Relaxed structures from a DFT study of the gas-phase oxidative addition Ru(dmbd)(CO)2 + SiH4 → RuH(SiH3)(dmbd)(CO)2; dmbd: 2,3-dimethylbutadiene

They can include metastable forms and fragments. Learned potentials proposed many of the starting structures.

A free molecule (8 C, 14 H, 2 O, 1 Ru and 1 Si atoms, singlet), relaxed in ωB97X-D3(BJ):
26
pbc="F F F"
Ru -0.355 -0.144 -1.129
C -1.622 1.118 0.127
H -1.665 2.112 -0.324
H -2.587 0.751 0.488
C -0.473 0.725 0.893
C -0.605 0.069 2.243
H -0.507 0.849 3.017
H -1.595 -0.393 2.359
H 0.162 -0.692 2.435
C 0.81 1.008 0.304
C 0.789 1.706 -0.947
H 1.744 1.81 -1.47
H 0.108 2.548 -1.091
C 2.098 0.545 0.937
H 2.912 0.56 0.199
H 2.02 -0.471 1.346
H 2.378 1.225 1.759
C -1.217 0.432 -2.768
O -1.747 0.778 -3.715
C 1.074 -1.093 -1.947
O 1.966 -1.625 -2.429
H -1.54 -1.275 -1.228
Si -0.549 -2.262 0.01
H -0.531 -3.464 -0.868
H 0.654 -2.412 0.885
H -1.721 -2.406 0.915
